Relaxed crystal structures

CaPdSn (Pnma), relaxed in PBE:
{"group": "Pnma", "cell": {"a": 7.384, "b": 4.658, "c": 8.076}, "sites": [["Ca", "4c", 0.0194, 0.25, 0.6881], ["Pd", "4c", 0.2899, 0.25, 0.3941], ["Sn", "4c", 0.1686, 0.25, 0.0735]]}

Cs4PdSn4 (P42/nmc), relaxed in PBE:
{"group": "P4_2/nmc", "origin": 1, "cell": {"a": 10.883, "c": 6.882}, "sites": [["Pd", "2a", 0, 0, 0], ["Sn", "8g", 0, 0.1414, 0.6518], ["Cs", "8g", 0, 0.3016, 0.1524]]}

Cs4PdSn4 (P42/n), relaxed in PBE:
{"group": "P4_2/n", "origin": 1, "cell": {"a": 11.035, "c": 6.829}, "sites": [["Pd", "2a", 0, 0, 0], ["Sn", "8g", 0.0288, 0.1364, 0.6527], ["Cs", "8g", 0.0648, 0.2971, 0.1465]]}

Cs4PdSn4 (C2/c), relaxed in PBE:
{"group": "C2/c", "cell": {"a": 16.652, "b": 6.833, "c": 15.756, "beta": 118.11}, "sites": [["Pd", "4e", 0, 0.2339, 0.25], ["Sn", "8f", 0.0735, 0.8907, 0.2183], ["Sn", "8f", 0.0767, 0.5772, 0.3537], ["Cs", "8f", 0.1487, 0.4022, 0.1533], ["Cs", "8f", 0.148, 0.0669, 0.4932]]}

Zr3PdPt2Sn3 (Imm2), relaxed in PBE:
{"group": "Imm2", "cell": {"a": 4.529, "b": 13.586, "c": 6.405}, "sites": [["Pd", "2a", 0, 0, 0], ["Pt", "4d", 0, 0.3332, -0.0009], ["Zr", "2b", 0, 0.5, 0.7512], ["Zr", "4d", 0, 0.1669, 0.7486], ["Sn", "2b", 0, 0.5, 0.2531], ["Sn", "4d", 0, 0.1657, 0.2476]]}

Cs2Na2PdSn4 (C2/c), relaxed in PBE:
{"group": "C2/c", "cell": {"a": 14.606, "b": 6.615, "c": 15.817, "beta": 113.86}, "sites": [["Pd", "4e", 0, 0.2273, 0.25], ["Sn", "8f", 0.0953, 0.882, 0.2337], ["Sn", "8f", 0.0624, 0.5662, 0.3579], ["Na", "8f", 0.1663, 0.3974, 0.2119], ["Cs", "8f", 0.1421, 0.0509, 0.5001]]}

Zr3PdPt2Sn3 (P3m1), relaxed in PBE:
{"group": "P3m1", "cell": {"a": 4.529, "c": 11.092}, "sites": [["Zr", "1a", 0, 0, 0], ["Zr", "1c", "2/3", "1/3", 0.333], ["Zr", "1b", "1/3", "2/3", 0.6665], ["Pd", "1a", 0, 0, 0.2501], ["Pt", "1c", "2/3", "1/3", 0.5829], ["Pt", "1b", "1/3", "2/3", 0.9165], ["Sn", "1a", 0, 0, 0.4982], ["Sn", "1c", "2/3", "1/3", 0.8333], ["Sn", "1b", "1/3", "2/3", 0.1681]]}
